Relaxed structures from a DFT study of the reaction GeH4(g) → GeH3* + H* (dissociative adsorption) at the two atoms of one dimer (bare Si and bare Si) on clean Si(001)-2×1, strained by −3.0% in its plane

They can include metastable forms and reference structures, such as a clean host or a free molecule. Learned potentials proposed many of the starting structures, and made any amorphous part.

A slab (GeH36Si112), relaxed in r2SCAN+rVV10 with the first 64 atoms held:
149
Lattice="14.9135 0 0 0 14.9135 0 0 0 25" pbc="T T F"
H 1.864 0.753 6
H 5.593 0.753 6
H 9.321 0.753 6
H 13.049 0.753 6
H 1.864 2.975 6
H 5.593 2.975 6
H 9.321 2.975 6
H 13.049 2.975 6
H 1.864 4.482 6
H 5.593 4.482 6
H 9.321 4.482 6
H 13.049 4.482 6
H 1.864 6.704 6
H 5.593 6.704 6
H 9.321 6.704 6
H 13.049 6.704 6
H 1.864 8.21 6
H 5.593 8.21 6
H 9.321 8.21 6
H 13.049 8.21 6
H 1.864 10.432 6
H 5.593 10.432 6
H 9.321 10.432 6
H 13.049 10.432 6
H 1.864 11.938 6
H 5.593 11.938 6
H 9.321 11.938 6
H 13.049 11.938 6
H 1.864 14.16 6
H 5.593 14.16 6
H 9.321 14.16 6
H 13.049 14.16 6
Si 1.864 1.864 6.993
Si 5.593 1.864 6.993
Si 9.321 1.864 6.993
Si 13.049 1.864 6.993
Si 1.864 5.593 6.993
Si 5.593 5.593 6.993
Si 9.321 5.593 6.993
Si 13.049 5.593 6.993
Si 1.864 9.321 6.993
Si 5.593 9.321 6.993
Si 9.321 9.321 6.993
Si 13.049 9.321 6.993
Si 1.864 13.049 6.993
Si 5.593 13.049 6.993
Si 9.321 13.049 6.993
Si 13.049 13.049 6.993
Si 0 1.864 8.38
Si 3.728 1.864 8.38
Si 7.457 1.864 8.38
Si 11.185 1.864 8.38
Si 0 5.593 8.38
Si 3.728 5.593 8.38
Si 7.457 5.593 8.38
Si 11.185 5.593 8.38
Si 0 9.321 8.38
Si 3.728 9.321 8.38
Si 7.457 9.321 8.38
Si 11.185 9.321 8.38
Si 0 13.049 8.38
Si 3.728 13.049 8.38
Si 7.457 13.049 8.38
Si 11.185 13.049 8.38
Si 3.748 0 9.766
Si 7.398 0 9.771
Si 11.204 0 9.766
Si 14.852 0 9.77
Si 3.79 3.728 9.769
Si 7.439 3.727 9.764
Si 11.244 3.729 9.771
Si 14.893 3.729 9.767
Si 3.746 7.457 9.765
Si 7.394 7.457 9.767
Si 11.204 7.457 9.765
Si 14.851 7.457 9.769
Si 3.79 11.185 9.769
Si 7.439 11.187 9.764
Si 11.244 11.185 9.772
Si 14.893 11.185 9.767
Si 1.843 0 11.063
Si 1.886 3.729 11.064
Si 9.34 3.729 11.067
Si 1.841 7.457 11.063
Si 9.297 7.456 11.059
Si 1.887 11.185 11.064
Si 9.34 11.185 11.068
Si 9.301 14.912 11.068
Si 5.564 0 11.246
Si 13.019 -0.001 11.247
Si 5.624 3.727 11.242
Si 13.078 3.73 11.248
Si 5.562 7.457 11.242
Si 13.02 7.456 11.246
Si 5.624 11.188 11.243
Si 13.078 11.183 11.248
Si 1.865 1.864 12.428
Si 9.325 1.864 12.43
Si 1.865 5.593 12.428
Si 9.319 5.593 12.423
Si 1.865 9.321 12.428
Si 9.32 9.318 12.421
Si 1.865 13.05 12.427
Si 9.325 13.048 12.434
Si 5.596 1.864 12.676
Si 13.049 1.864 12.677
Si 5.601 5.591 12.668
Si 13.045 5.595 12.679
Si 5.601 9.323 12.669
Si 13.045 9.318 12.68
Si 13.049 13.048 12.677
Si 5.597 13.05 12.676
Si 0.087 1.743 13.979
Si 7.548 1.749 13.979
Si 3.643 1.984 13.976
Si 11.1 1.983 13.983
Si 3.65 5.469 13.969
Si 11.079 5.49 13.961
Si 0.087 5.706 13.977
Si 7.546 5.725 13.976
Si 0.087 9.203 13.978
Si 7.548 9.192 13.973
Si 3.651 9.448 13.97
Si 11.078 9.423 13.961
Si 3.644 12.933 13.976
Si 11.102 12.93 13.987
Si 0.089 13.166 13.978
Si 7.546 13.168 13.983
Si 2.741 0.002 14.723
Si 10.198 0 14.728
Si 0.993 3.724 14.719
Si 8.445 3.739 14.714
Si 2.767 7.458 14.711
Si 0.993 11.185 14.721
Si 8.443 11.178 14.715
Si 10.26 7.456 14.878
Si 7.995 0.003 15.517
Si 3.195 3.731 15.512
Si 10.649 3.743 15.5
Si 0.567 7.454 15.501
Si 7.962 7.46 15.536
Si 3.196 11.187 15.512
Si 10.647 11.169 15.501
Si 0.538 14.911 15.516
H 10.917 7.442 16.535
H 12.864 6.203 17.398
H 12.842 8.745 17.358
Ge 12.073 7.471 17.633
H 11.301 7.486 18.94
